Relaxed structures from a DFT study of interstitial H in amorphous In-Zn oxide (In:Zn = 1:2)

They can include metastable forms and reference structures, such as a clean host or a free molecule. Learned potentials proposed many of the starting structures, and made any amorphous part.

A periodic cell (HIn24O84Zn48, net moment 1 μB), relaxed in r2SCAN:
157
Lattice="12.4766 0 0 0 12.4766 0 0 0 12.4766" pbc="T T T"
O 9.538 9.135 0.135
O 8.742 0.592 0.236
O 2.733 9.842 0.234
O 11.245 11.411 0.178
In 0.793 10.588 0.535
In 6.6 12.474 0.62
O 11.917 6.456 0.681
O 11.69 2.179 0.839
In 7.329 9.192 0.808
Zn 10.503 5.152 1.038
O 9.208 6.538 0.979
Zn 9.361 2.301 1.142
O 5.21 9.297 1.249
O 1.605 4.359 1.281
O 4.503 12.236 1.337
In 7.368 5.675 1.376
Zn 10.74 7.999 1.372
In 9.695 11.61 1.542
O 0.089 8.943 1.64
O 4.441 3.048 1.651
In 3.521 5.05 1.72
O 2.885 7.103 1.726
Zn 3.741 10.499 1.814
Zn 0.89 7.073 1.852
O 8.085 3.716 1.999
O 5.436 5.862 1.997
O 7.785 10.917 1.983
In 0.058 3.484 2.211
O 0.932 11.714 2.445
Zn 6.224 3.011 2.548
O 9.936 1.04 2.644
O 6.706 1.088 2.582
In 4.932 7.77 2.622
O 7.161 8.128 2.787
O 10.912 4.571 2.875
Zn 3.077 2.379 3.092
In 11.91 0.449 3.226
Zn 5.197 0.081 3.275
O 1.007 2.05 3.34
O 10.63 7.91 3.359
O 10.761 11.011 3.369
Zn 12.039 9.479 3.46
O 3.216 9.926 3.612
Zn 7.212 9.994 3.65
Zn 8.238 1.053 3.723
Zn 9.002 4.096 3.688
O 3.145 4.255 3.753
O 0.871 6.78 3.788
Zn 8.75 7.616 3.865
Zn 2.158 11.64 3.927
O 3.522 0.715 4.014
O 6.323 4.045 4.163
In 11.326 6.184 4.433
O 4.155 7.027 4.382
Zn 2.252 8.238 4.398
O 5.909 11.095 4.482
Zn 4.8 5.04 4.575
Zn 1.738 5.239 4.571
O 9.128 5.817 4.644
O 8.705 2.633 4.916
Zn 9.622 10.802 4.949
O 8.454 9.236 4.974
O 0.658 9.376 5.098
Zn 0.656 2.525 5.216
Zn 4.416 10.154 5.233
O 11.717 1.086 5.285
O 12.463 4.398 5.262
O 8.49 12.362 5.293
Zn 6.802 2.974 5.663
Zn 9.844 1.364 5.797
O 1.731 12.004 5.87
O 5.78 1.396 5.987
In 3.73 0.936 6.136
O 2.281 2.538 6.296
O 2.305 5.96 6.275
O 3.362 8.898 6.264
Zn 8.518 5.328 6.416
Zn 4.267 6.914 6.369
O 11.421 7.098 6.414
Zn 11.575 9.015 6.381
In 6.663 12.036 6.483
Zn 12.28 12.102 6.467
O 4.738 4.944 6.644
O 10.825 10.79 6.554
Zn 7.678 8.759 6.663
O 4.502 11.486 6.777
In 1.848 10.191 6.926
Zn 2.965 4.245 7.013
Zn 11.769 4.251 7.038
O 5.899 7.913 7.195
O 7.375 3.96 7.277
In 0.982 7.003 7.385
O 8.576 7.089 7.404
O 7.847 10.542 7.515
O 9.974 4.496 7.581
O 9.743 1.09 7.718
Zn 1.463 1.485 7.858
O 0.435 8.943 7.928
Zn 9.555 11.531 7.878
Zn 8.86 2.91 8.05
O 0.031 2.79 8.162
Zn 4.328 8.74 8.174
Zn 5.714 4.347 8.259
O 3.288 1.08 8.35
O 0.267 12.475 8.393
O 12.326 5.702 8.547
In 10.303 6.463 8.517
O 2.815 7.542 8.552
O 6.368 12.419 8.746
Zn 11.333 1.337 8.81
In 7.015 7.107 8.864
O 2.456 10.527 8.941
In 4.282 11.734 8.932
O 2.699 4.31 9.013
Zn 0.779 4.166 9.309
O 5.275 9.824 9.412
O 5.47 5.915 9.536
Zn 3.543 2.558 9.554
O 5.425 3.03 9.68
Zn 1.433 8.8 9.724
In 7.303 10.555 9.658
Zn 6.533 1.436 9.942
O 8.389 2.341 9.855
O 8.585 5.799 9.946
O 8.019 8.595 9.909
O 9.487 11.279 9.873
In 3.305 6.174 10.034
Zn 1.13 11.602 9.973
O 10.82 7.553 10.364
H 7.585 0.149 10.612
O 11.051 1.396 10.693
Zn 9.231 0.674 10.81
O 0.261 9.981 10.832
In 8.121 4.032 10.947
O 1.575 7.215 10.957
In 10.691 9.955 11.007
O 4.223 11.851 10.989
O 0.262 4.391 11.129
Zn 12.312 6.456 11.25
O 4.261 7.787 11.285
In 8.943 7.347 11.407
O 3.054 2.283 11.463
Zn 11.37 3.13 11.522
In 4.661 9.872 11.528
Zn 5.558 6.349 11.578
O 6.728 10.662 11.805
O 1.362 12.363 11.801
O 6.25 1.625 11.876
Zn 1.948 3.818 11.95
O 3.693 5.007 11.882
In 4.953 3.208 12.003
O 6.557 4.648 12.11
Zn 3.246 0.428 12.227
Zn 12.136 0.667 12.189
O 9.735 3.825 12.261
O 7.022 7.348 12.345
Zn 2.68 7.882 12.454

A periodic cell (HIn24O84Zn48, net moment 1 μB), relaxed in HSE06:
157
Lattice="12.4766 0 0 0 12.4766 0 0 0 12.4766" pbc="T T T"
O 9.541 9.118 0.103
O 8.723 0.598 0.238
O 2.719 9.838 0.241
O 11.229 11.428 0.213
In 0.791 10.598 0.548
In 6.591 12.474 0.616
O 11.932 6.45 0.688
O 11.679 2.201 0.835
In 7.32 9.183 0.796
Zn 10.499 5.162 1.045
O 9.201 6.535 0.952
Zn 9.364 2.311 1.136
O 5.206 9.266 1.248
O 1.63 4.3 1.296
In 7.376 5.663 1.338
O 4.516 12.213 1.344
Zn 10.745 7.992 1.357
O 4.449 3.054 1.642
O 0.083 8.957 1.632
In 9.677 11.647 1.565
In 3.528 5.042 1.711
O 2.885 7.08 1.712
Zn 3.746 10.474 1.811
Zn 0.891 7.091 1.864
O 8.095 3.733 2
O 5.45 5.85 1.962
O 7.791 10.9 1.962
In 0.059 3.474 2.209
Zn 6.231 3.011 2.543
O 0.91 11.719 2.464
O 6.711 1.083 2.579
In 4.956 7.737 2.607
O 9.946 1.048 2.651
O 7.165 8.128 2.774
O 10.934 4.573 2.87
Zn 3.07 2.391 3.095
Zn 5.196 0.077 3.271
In 11.898 0.44 3.253
O 0.986 2.044 3.341
O 10.633 7.902 3.346
Zn 12.024 9.488 3.45
O 10.739 11.021 3.376
O 3.21 9.955 3.622
Zn 7.21 9.989 3.637
Zn 8.236 1.062 3.732
Zn 9.016 4.097 3.691
O 3.143 4.268 3.741
O 0.873 6.802 3.794
Zn 8.756 7.618 3.863
Zn 2.153 11.659 3.942
O 3.531 0.73 4.03
O 6.312 4.025 4.165
In 11.335 6.192 4.43
O 4.19 7.034 4.37
Zn 2.249 8.27 4.406
O 5.917 11.094 4.487
Zn 4.797 5.03 4.58
Zn 1.738 5.256 4.563
O 9.145 5.817 4.646
O 8.714 2.633 4.919
O 8.445 9.234 4.971
Zn 9.614 10.801 4.97
O 0.646 9.4 5.095
Zn 0.663 2.523 5.217
O 12.466 4.396 5.25
Zn 4.412 10.169 5.233
O 11.72 1.074 5.294
O 8.485 12.365 5.303
Zn 6.809 2.974 5.67
Zn 9.844 1.356 5.806
O 1.731 11.992 5.896
O 5.794 1.391 6.028
In 3.753 0.942 6.146
O 2.301 2.528 6.29
O 2.302 5.965 6.267
O 3.36 8.902 6.259
Zn 8.537 5.332 6.425
Zn 4.271 6.919 6.36
O 11.439 7.091 6.4
Zn 11.592 9.011 6.385
In 6.661 12.028 6.483
Zn 12.272 12.085 6.479
O 4.733 4.949 6.638
O 10.813 10.781 6.575
Zn 7.689 8.76 6.671
O 4.514 11.495 6.786
In 1.86 10.184 6.934
Zn 2.96 4.254 7.013
Zn 11.775 4.262 7.032
O 5.907 7.914 7.206
O 7.378 3.966 7.279
In 0.989 6.997 7.381
O 8.592 7.088 7.417
O 7.837 10.552 7.519
O 9.981 4.492 7.598
O 9.751 1.102 7.729
Zn 1.476 1.463 7.839
O 0.456 8.931 7.917
Zn 9.542 11.543 7.893
O 0.054 2.789 8.138
Zn 8.851 2.912 8.063
Zn 4.333 8.728 8.187
Zn 5.715 4.374 8.255
O 3.302 1.076 8.354
O 0.271 12.475 8.399
O 12.334 5.691 8.514
In 10.306 6.439 8.526
O 2.824 7.524 8.539
Zn 11.356 1.352 8.806
O 6.377 12.404 8.787
In 7.026 7.109 8.861
O 2.452 10.52 8.939
In 4.282 11.728 8.936
O 2.701 4.32 9.012
Zn 0.78 4.167 9.296
O 5.269 9.829 9.416
O 5.472 5.944 9.529
Zn 3.54 2.568 9.554
O 5.406 3.072 9.681
Zn 1.406 8.801 9.727
In 7.288 10.539 9.658
Zn 6.497 1.48 9.908
O 8.367 2.337 9.871
O 8.559 5.795 9.942
O 8.015 8.596 9.899
O 9.456 11.3 9.895
In 3.308 6.18 10.03
Zn 1.129 11.593 9.981
O 10.817 7.468 10.35
H 7.509 0.089 10.624
O 11.067 1.41 10.689
Zn 9.235 0.704 10.82
O 0.217 9.991 10.836
In 8.13 4.04 10.94
O 1.579 7.22 10.945
O 4.179 11.815 10.982
O 0.28 4.381 11.119
In 10.667 10.038 11.055
Zn 12.321 6.445 11.256
O 4.264 7.794 11.275
In 8.95 7.351 11.384
O 3.066 2.28 11.463
Zn 11.372 3.142 11.524
In 4.654 9.867 11.527
Zn 5.562 6.346 11.568
O 6.712 10.654 11.808
O 1.347 12.355 11.82
O 6.204 1.587 11.855
Zn 1.962 3.818 11.95
O 3.702 5.008 11.872
In 4.957 3.204 12.001
O 6.566 4.628 12.097
Zn 3.247 0.425 12.217
Zn 12.127 0.678 12.201
O 9.733 3.837 12.249
O 7.033 7.347 12.328
Zn 2.694 7.879 12.448

A periodic cell (HIn24O84Zn48, charge -1), relaxed in r2SCAN:
157
Lattice="12.4766 0 0 0 12.4766 0 0 0 12.4766" pbc="T T T"
O 9.556 9.131 0.148
O 2.751 9.841 0.246
O 11.266 11.386 0.184
O 8.75 0.588 0.269
In 0.813 10.59 0.542
In 6.614 0.01 0.587
O 11.921 6.451 0.69
O 11.683 2.169 0.826
In 7.32 9.188 0.843
Zn 10.497 5.153 1.04
O 9.208 6.542 0.994
Zn 9.356 2.291 1.138
O 1.614 4.327 1.279
O 5.205 9.275 1.294
O 4.508 12.243 1.332
In 7.369 5.674 1.388
Zn 10.742 8.002 1.382
In 9.705 11.608 1.536
O 4.441 3.044 1.647
O 0.101 8.938 1.648
In 3.523 5.039 1.714
O 2.879 7.086 1.726
Zn 3.765 10.507 1.82
Zn 0.892 7.073 1.859
O 8.089 3.717 2.006
O 5.432 5.856 2
O 7.81 10.901 2.013
In 0.045 3.474 2.193
O 0.93 11.715 2.444
Zn 6.224 3.01 2.55
O 6.707 1.091 2.57
In 4.928 7.756 2.647
O 9.952 1.045 2.664
O 7.163 8.107 2.816
O 10.914 4.571 2.88
Zn 3.067 2.375 3.075
In 11.91 0.444 3.236
Zn 5.205 0.095 3.283
O 0.995 2.055 3.34
O 10.635 7.908 3.37
O 10.768 11.006 3.37
Zn 12.045 9.48 3.462
O 3.207 9.917 3.609
Zn 8.238 1.046 3.71
Zn 9.004 4.094 3.695
Zn 7.219 9.99 3.668
O 3.14 4.247 3.754
O 0.87 6.767 3.793
Zn 8.755 7.616 3.884
Zn 2.158 11.632 3.918
O 3.502 0.708 3.99
O 6.324 4.062 4.156
In 11.328 6.181 4.442
O 4.14 7.01 4.394
Zn 2.251 8.227 4.407
O 5.906 11.088 4.482
Zn 4.79 5.032 4.585
Zn 1.736 5.228 4.579
O 9.132 5.814 4.658
O 8.697 2.629 4.915
Zn 9.615 10.81 4.939
O 8.461 9.233 4.993
O 0.668 9.364 5.096
Zn 0.636 2.531 5.213
Zn 4.407 10.15 5.221
O 11.708 1.094 5.292
O 12.451 4.403 5.279
O 8.474 12.359 5.283
Zn 6.794 2.97 5.652
Zn 9.827 1.352 5.798
O 5.745 1.391 5.868
O 1.703 12.007 5.851
In 3.703 0.941 6.116
O 2.261 2.55 6.29
O 2.289 5.957 6.286
O 3.359 8.881 6.261
Zn 8.503 5.348 6.431
Zn 4.26 6.924 6.386
O 11.421 7.1 6.422
Zn 11.586 9.016 6.378
O 10.838 10.787 6.522
In 6.636 12.057 6.488
Zn 12.275 12.109 6.473
O 4.728 4.955 6.651
Zn 7.68 8.796 6.692
O 4.427 11.481 6.733
In 1.865 10.203 6.917
Zn 2.959 4.245 7.02
Zn 11.756 4.252 7.054
O 5.895 7.932 7.197
O 7.366 3.962 7.257
In 0.977 7.008 7.398
O 8.568 7.109 7.426
O 7.843 10.57 7.538
O 9.963 4.513 7.591
O 9.738 1.082 7.712
Zn 1.445 1.502 7.866
O 0.448 8.952 7.928
Zn 9.592 11.491 7.883
Zn 8.856 2.913 8.045
O 0.006 2.789 8.18
Zn 4.338 8.771 8.186
O 3.268 1.096 8.334
Zn 5.726 4.376 8.262
O 0.274 12.472 8.399
In 10.289 6.47 8.536
O 6.271 0.023 8.612
O 12.317 5.71 8.564
O 2.828 7.55 8.559
Zn 11.314 1.307 8.821
In 7.004 7.18 8.894
O 2.475 10.525 8.928
In 4.289 11.753 8.909
O 2.684 4.316 9.015
Zn 0.767 4.166 9.317
O 5.314 9.852 9.411
Zn 3.554 2.561 9.544
O 5.479 5.944 9.538
O 5.413 3.075 9.679
Zn 1.474 8.793 9.723
In 7.347 10.667 9.707
O 8.381 2.376 9.84
O 9.668 11.18 9.816
Zn 6.554 1.447 9.88
O 8.002 8.649 9.95
O 8.583 5.833 9.961
In 3.315 6.17 10.037
Zn 1.152 11.594 9.979
O 10.829 7.558 10.383
H 7.698 12.442 10.47
O 11.018 1.385 10.697
Zn 9.198 0.614 10.803
In 8.117 4.045 10.94
O 0.335 9.955 10.86
O 1.587 7.194 10.963
In 10.758 9.887 10.994
O 4.199 11.847 10.97
O 0.252 4.379 11.139
Zn 12.321 6.446 11.261
O 4.266 7.794 11.285
In 8.931 7.374 11.423
O 3.057 2.282 11.452
Zn 11.349 3.115 11.511
In 4.669 9.879 11.519
Zn 5.558 6.349 11.591
O 6.25 1.615 11.833
O 1.363 12.373 11.802
Zn 1.951 3.806 11.942
O 3.7 5.002 11.882
O 6.688 10.63 11.868
In 4.968 3.195 11.989
O 6.56 4.654 12.119
Zn 3.256 0.43 12.226
Zn 12.114 0.647 12.171
O 9.731 3.836 12.263
O 7.016 7.346 12.37
Zn 2.69 7.885 12.46

A periodic cell (HIn24O84Zn48, charge -1), relaxed in HSE06:
157
Lattice="12.4766 0 0 0 12.4766 0 0 0 12.4766" pbc="T T T"
O 9.558 9.117 0.13
O 2.743 9.84 0.244
O 11.254 11.38 0.202
O 8.738 0.586 0.277
In 0.811 10.595 0.545
In 6.607 0.008 0.586
O 11.927 6.449 0.688
O 11.675 2.18 0.82
In 7.298 9.181 0.842
Zn 10.493 5.161 1.046
O 9.197 6.536 0.974
Zn 9.361 2.291 1.132
O 1.634 4.28 1.29
O 5.195 9.239 1.307
O 4.516 12.222 1.337
In 7.374 5.658 1.359
Zn 10.744 7.997 1.372
In 9.696 11.619 1.545
O 4.447 3.052 1.637
O 0.102 8.946 1.637
In 3.528 5.031 1.709
O 2.878 7.063 1.711
Zn 3.769 10.482 1.816
Zn 0.891 7.084 1.865
O 8.099 3.73 2.009
O 5.443 5.843 1.971
O 7.82 10.88 2
In 0.046 3.461 2.182
Zn 6.229 3.01 2.547
O 0.906 11.716 2.457
O 6.71 1.086 2.565
In 4.953 7.721 2.645
O 9.959 1.038 2.662
O 7.165 8.105 2.814
O 10.939 4.57 2.872
Zn 3.058 2.386 3.076
Zn 5.203 0.09 3.279
In 11.896 0.434 3.254
O 0.971 2.05 3.337
O 10.639 7.899 3.361
Zn 12.038 9.489 3.448
O 10.75 11.009 3.373
O 3.199 9.943 3.617
Zn 8.238 1.045 3.713
Zn 9.02 4.093 3.699
O 3.135 4.257 3.745
Zn 7.218 9.985 3.663
O 0.87 6.779 3.794
Zn 8.762 7.616 3.886
Zn 2.15 11.649 3.926
O 3.505 0.722 3.999
O 6.313 4.051 4.156
In 11.337 6.187 4.439
O 4.163 7.013 4.39
Zn 2.252 8.252 4.41
O 5.914 11.089 4.486
Zn 4.782 5.019 4.598
Zn 1.733 5.242 4.576
O 9.152 5.812 4.664
O 8.705 2.624 4.911
O 8.454 9.229 4.996
Zn 9.609 10.808 4.956
O 0.662 9.378 5.088
Zn 0.632 2.531 5.209
Zn 4.401 10.166 5.216
O 11.706 1.082 5.294
O 12.447 4.404 5.277
O 8.467 12.359 5.291
Zn 6.802 2.971 5.65
Zn 9.822 1.34 5.804
O 5.75 1.39 5.883
O 1.697 11.994 5.867
In 3.718 0.949 6.118
O 2.271 2.543 6.279
O 2.28 5.958 6.286
O 3.361 8.886 6.255
Zn 8.525 5.358 6.445
Zn 4.258 6.927 6.386
O 11.44 7.093 6.411
Zn 11.608 9.011 6.375
O 10.83 10.775 6.535
In 6.63 12.062 6.495
Zn 12.268 12.097 6.481
O 4.72 4.957 6.653
Zn 7.686 8.805 6.705
O 4.424 11.492 6.73
In 1.879 10.198 6.916
Zn 2.951 4.25 7.025
Zn 11.755 4.271 7.057
O 5.901 7.933 7.213
O 7.371 3.968 7.253
In 0.98 7.004 7.398
O 8.581 7.115 7.449
O 7.833 10.584 7.547
O 9.966 4.521 7.619
O 9.744 1.093 7.721
Zn 1.45 1.493 7.848
O 0.472 8.944 7.915
Zn 9.59 11.489 7.899
Zn 8.849 2.917 8.056
O 0.021 2.799 8.167
Zn 4.345 8.775 8.194
O 3.272 1.102 8.33
Zn 5.731 4.384 8.263
O 0.277 0.003 8.402
O 2.843 7.536 8.545
O 6.255 0.03 8.607
O 12.316 5.723 8.56
In 10.288 6.464 8.558
Zn 11.329 1.322 8.821
In 7.008 7.184 8.897
O 2.476 10.523 8.918
In 4.286 11.76 8.902
O 2.686 4.326 9.02
Zn 0.768 4.178 9.31
O 5.311 9.874 9.41
Zn 3.557 2.567 9.546
O 5.489 5.957 9.537
O 5.408 3.087 9.681
Zn 1.47 8.796 9.72
In 7.334 10.667 9.71
O 9.675 11.165 9.825
Zn 6.541 1.454 9.877
O 8.365 2.386 9.853
O 8.581 5.84 9.972
In 3.325 6.177 10.029
O 7.977 8.653 9.955
Zn 1.152 11.587 9.982
O 10.819 7.547 10.379
H 7.687 12.404 10.472
O 11.017 1.39 10.695
Zn 9.194 0.614 10.809
In 8.134 4.058 10.938
O 1.599 7.197 10.95
O 0.319 9.956 10.862
In 10.754 9.899 11.012
O 4.159 11.829 10.954
O 0.263 4.372 11.134
Zn 12.332 6.451 11.263
O 4.273 7.808 11.266
In 8.924 7.387 11.417
O 3.069 2.286 11.453
Zn 11.351 3.119 11.513
In 4.658 9.886 11.507
Zn 5.556 6.347 11.591
O 6.209 1.588 11.83
O 1.348 12.368 11.815
Zn 1.963 3.813 11.94
O 3.714 5.01 11.872
O 6.659 10.623 11.883
In 4.973 3.195 11.985
O 6.572 4.637 12.107
Zn 3.253 0.43 12.215
Zn 12.093 0.64 12.176
O 9.733 3.843 12.257
O 7.018 7.345 12.369
Zn 2.713 7.883 12.454

A periodic cell (HIn24O84Zn48, charge -1), relaxed in r2SCAN:
157
Lattice="12.4766 0 0 0 12.4766 0 0 0 12.4766" pbc="T T T"
O 9.643 8.958 0.125
O 2.71 9.815 0.24
O 8.639 0.864 0.255
O 11.392 11.637 0.467
In 6.576 0.018 0.604
In 0.812 10.626 0.604
O 12.002 6.414 0.711
O 11.664 2.31 0.846
In 7.395 9.208 0.752
Zn 10.532 5.155 1.027
O 9.233 6.514 0.998
Zn 9.37 2.438 1.169
O 5.234 9.283 1.226
O 1.653 4.28 1.296
In 7.382 5.715 1.354
Zn 10.796 7.961 1.381
O 4.493 12.225 1.351
In 9.595 11.786 1.532
O 4.465 3.04 1.626
In 3.547 5.044 1.691
O 2.905 7.091 1.696
O 0.117 8.952 1.673
Zn 3.752 10.473 1.805
Zn 0.93 7.117 1.885
O 8.078 3.765 2.014
O 5.452 5.869 1.997
O 7.726 10.947 1.972
In 0.069 3.525 2.272
Zn 6.229 3.035 2.55
O 0.974 11.674 2.537
O 6.692 1.106 2.596
In 4.943 7.777 2.624
O 9.942 1.12 2.68
O 7.187 8.132 2.742
O 10.9 4.596 2.879
Zn 3.09 2.371 3.067
In 11.908 0.416 3.199
Zn 5.204 0.067 3.278
O 1.021 2.021 3.309
O 10.657 7.916 3.371
O 10.713 11.039 3.356
Zn 12.018 9.524 3.469
O 3.243 9.907 3.613
Zn 7.202 9.994 3.622
Zn 8.219 1.093 3.743
Zn 8.991 4.129 3.7
O 3.177 4.246 3.727
O 0.892 6.794 3.809
Zn 8.767 7.629 3.832
O 3.543 0.72 4.033
Zn 2.199 11.625 3.992
O 6.312 4.046 4.176
In 11.334 6.189 4.437
O 4.191 7.047 4.409
Zn 2.251 8.256 4.439
Zn 1.732 5.198 4.505
O 5.911 11.09 4.498
Zn 4.809 5.085 4.571
O 9.128 5.841 4.647
O 8.698 2.664 4.927
O 8.451 9.245 4.942
Zn 9.609 10.818 4.944
O 0.641 9.406 5.127
Zn 0.695 2.465 5.196
O 12.462 4.335 5.177
O 11.739 1.054 5.268
Zn 4.432 10.133 5.25
O 8.492 12.388 5.304
Zn 6.787 2.987 5.681
Zn 9.876 1.398 5.759
O 1.75 12.003 5.923
O 5.798 1.397 6.051
In 3.756 0.925 6.155
O 2.278 5.882 6.203
O 2.297 2.505 6.294
O 3.327 8.916 6.258
Zn 8.508 5.327 6.409
Zn 4.196 6.877 6.447
O 11.448 7.085 6.407
Zn 11.566 8.998 6.392
In 6.667 12.025 6.506
Zn 12.271 12.075 6.464
O 4.741 4.921 6.631
Zn 7.687 8.747 6.629
O 10.813 10.774 6.56
O 4.509 11.469 6.801
Zn 2.97 4.218 6.997
Zn 11.805 4.18 6.977
In 1.838 10.187 6.987
O 5.929 7.916 7.178
O 7.379 3.967 7.29
In 1.044 6.964 7.377
O 8.614 7.085 7.379
O 9.996 4.445 7.522
O 7.845 10.53 7.489
O 9.773 1.139 7.677
Zn 1.47 1.42 7.845
Zn 9.527 11.583 7.836
Zn 8.856 2.893 8.039
O 0.443 8.875 7.954
O 0.045 2.727 8.131
Zn 4.361 8.722 8.177
Zn 5.721 4.409 8.254
O 3.007 7.335 8.342
O 3.299 1.051 8.364
O 12.393 5.58 8.405
O 0.26 12.43 8.403
In 10.351 6.375 8.453
Zn 11.332 1.305 8.825
O 6.389 12.382 8.802
In 7.065 7.15 8.857
In 4.281 11.696 8.949
O 2.72 4.287 8.993
O 2.402 10.479 9.009
Zn 0.807 4.101 9.271
O 5.289 9.797 9.413
Zn 3.546 2.553 9.54
O 5.506 5.959 9.533
O 5.406 3.108 9.671
In 7.319 10.568 9.654
Zn 6.46 1.476 9.838
Zn 1.091 8.866 9.82
O 9.356 11.531 9.8
O 8.333 2.3 9.853
O 8.514 5.784 9.891
O 8.103 8.63 9.899
In 3.33 6.167 10.009
Zn 1.124 11.629 10.028
O 10.893 7.198 10.304
O 11.104 1.414 10.714
Zn 9.21 0.787 10.869
In 8.087 4.039 10.901
O 1.565 7.275 10.859
O 0.023 10.113 10.893
O 4.145 11.779 10.987
O 0.32 4.359 11.095
Zn 12.364 6.358 11.27
O 4.259 7.761 11.282
In 10.491 10.426 11.295
O 3.066 2.262 11.446
In 9.052 7.314 11.351
Zn 11.357 3.179 11.494
Zn 5.609 6.364 11.542
In 4.663 9.839 11.53
O 6.104 1.507 11.757
O 6.694 10.675 11.78
O 1.396 12.388 11.837
O 3.675 5 11.858
In 4.963 3.199 11.977
Zn 1.965 3.777 11.955
O 6.551 4.634 12.118
Zn 3.295 0.436 12.236
O 9.729 3.906 12.19
H 9.041 11.178 12.175
Zn 12.241 0.809 12.255
O 7.085 7.355 12.288
Zn 2.665 7.865 12.421

A periodic cell (HIn24O84Zn48, charge -1), relaxed in HSE06:
157
Lattice="12.4766 0 0 0 12.4766 0 0 0 12.4766" pbc="T T T"
O 9.636 8.949 0.107
O 2.7 9.817 0.242
O 8.629 0.858 0.255
O 11.384 11.625 0.468
In 6.575 0.014 0.608
In 0.81 10.635 0.609
O 12.006 6.416 0.707
In 7.382 9.204 0.75
O 11.668 2.311 0.836
Zn 10.529 5.165 1.036
O 9.22 6.508 0.971
Zn 9.361 2.433 1.162
O 5.226 9.254 1.229
O 1.666 4.255 1.305
In 7.386 5.7 1.324
Zn 10.799 7.959 1.365
O 4.506 12.206 1.356
In 9.589 11.786 1.529
O 4.468 3.051 1.619
In 3.551 5.04 1.689
O 2.903 7.073 1.682
O 0.116 8.961 1.662
Zn 3.757 10.452 1.802
Zn 0.928 7.125 1.89
O 8.087 3.777 2.017
O 5.462 5.859 1.962
O 7.728 10.938 1.962
In 0.072 3.51 2.253
Zn 6.233 3.034 2.547
O 0.948 11.684 2.546
O 6.694 1.103 2.595
In 4.966 7.746 2.614
O 9.946 1.109 2.671
O 7.188 8.133 2.737
O 10.929 4.595 2.875
Zn 3.082 2.384 3.075
In 11.889 0.409 3.216
Zn 5.203 0.064 3.277
O 0.999 2.021 3.308
O 10.659 7.905 3.358
O 10.695 11.042 3.358
Zn 12.005 9.531 3.454
O 3.23 9.936 3.621
Zn 7.2 9.991 3.617
Zn 8.223 1.088 3.744
Zn 9.008 4.126 3.702
O 3.172 4.26 3.719
O 0.893 6.813 3.813
Zn 8.771 7.63 3.832
O 3.546 0.732 4.043
Zn 2.187 11.646 3.995
O 6.304 4.031 4.178
In 11.343 6.196 4.434
O 4.228 7.048 4.4
Zn 2.239 8.292 4.439
Zn 1.733 5.219 4.508
O 5.915 11.087 4.503
Zn 4.807 5.073 4.58
O 9.147 5.838 4.65
O 8.708 2.657 4.924
O 8.443 9.24 4.944
Zn 9.602 10.815 4.959
O 0.628 9.427 5.122
Zn 0.69 2.472 5.192
O 12.465 4.344 5.183
Zn 4.423 10.143 5.246
O 11.735 1.046 5.27
O 8.485 12.385 5.311
Zn 6.794 2.981 5.681
Zn 9.868 1.382 5.77
O 1.744 11.992 5.939
O 5.803 1.388 6.064
In 3.768 0.93 6.158
O 2.277 5.889 6.207
O 2.307 2.498 6.283
O 3.322 8.915 6.25
Zn 8.527 5.332 6.418
Zn 4.197 6.879 6.439
O 11.46 7.079 6.404
Zn 11.588 8.996 6.396
In 6.66 12.02 6.506
Zn 12.262 12.063 6.468
O 4.737 4.921 6.633
Zn 7.695 8.753 6.643
O 10.802 10.766 6.575
O 4.508 11.476 6.802
Zn 2.966 4.221 6.999
Zn 11.809 4.2 6.984
In 1.856 10.186 6.991
O 5.938 7.916 7.194
O 7.383 3.969 7.284
In 1.053 6.962 7.38
O 8.624 7.085 7.396
O 10.002 4.454 7.547
O 7.832 10.543 7.495
O 9.775 1.145 7.69
Zn 1.477 1.409 7.824
O 0.468 8.87 7.943
Zn 9.52 11.583 7.855
O 0.064 2.737 8.119
Zn 8.851 2.899 8.05
Zn 4.373 8.715 8.188
Zn 5.725 4.41 8.255
O 3.015 7.33 8.34
O 3.306 1.054 8.361
O 12.398 5.596 8.406
O 0.26 12.438 8.402
In 10.356 6.376 8.457
Zn 11.351 1.322 8.819
O 6.381 12.379 8.817
In 7.069 7.145 8.859
In 4.28 11.701 8.948
O 2.723 4.294 8.997
O 2.402 10.488 8.999
Zn 0.81 4.112 9.266
O 5.282 9.813 9.415
Zn 3.55 2.557 9.543
O 5.511 5.967 9.53
O 5.405 3.109 9.674
In 7.305 10.567 9.659
Zn 1.081 8.871 9.823
O 9.342 11.515 9.819
Zn 6.457 1.48 9.852
O 8.326 2.314 9.868
O 8.504 5.787 9.9
O 8.079 8.63 9.895
In 3.338 6.173 10.003
Zn 1.117 11.623 10.028
O 10.878 7.18 10.301
O 11.103 1.419 10.709
O 1.571 7.274 10.849
Zn 9.215 0.79 10.869
In 8.105 4.049 10.906
O 0.002 10.117 10.885
O 4.125 11.761 10.978
O 0.327 4.352 11.09
Zn 12.368 6.358 11.267
In 9.04 7.323 11.34
O 4.262 7.774 11.263
In 10.482 10.427 11.309
O 3.076 2.268 11.449
Zn 11.36 3.179 11.499
Zn 5.606 6.362 11.541
In 4.659 9.842 11.526
O 6.077 1.491 11.768
O 3.689 5.007 11.848
O 6.679 10.668 11.786
O 1.388 12.382 11.845
In 4.967 3.198 11.977
Zn 1.978 3.79 11.955
O 6.561 4.617 12.105
Zn 3.299 0.433 12.224
O 9.732 3.905 12.191
H 9.025 11.169 12.188
Zn 12.223 0.795 12.253
O 7.083 7.356 12.286
Zn 2.683 7.867 12.413
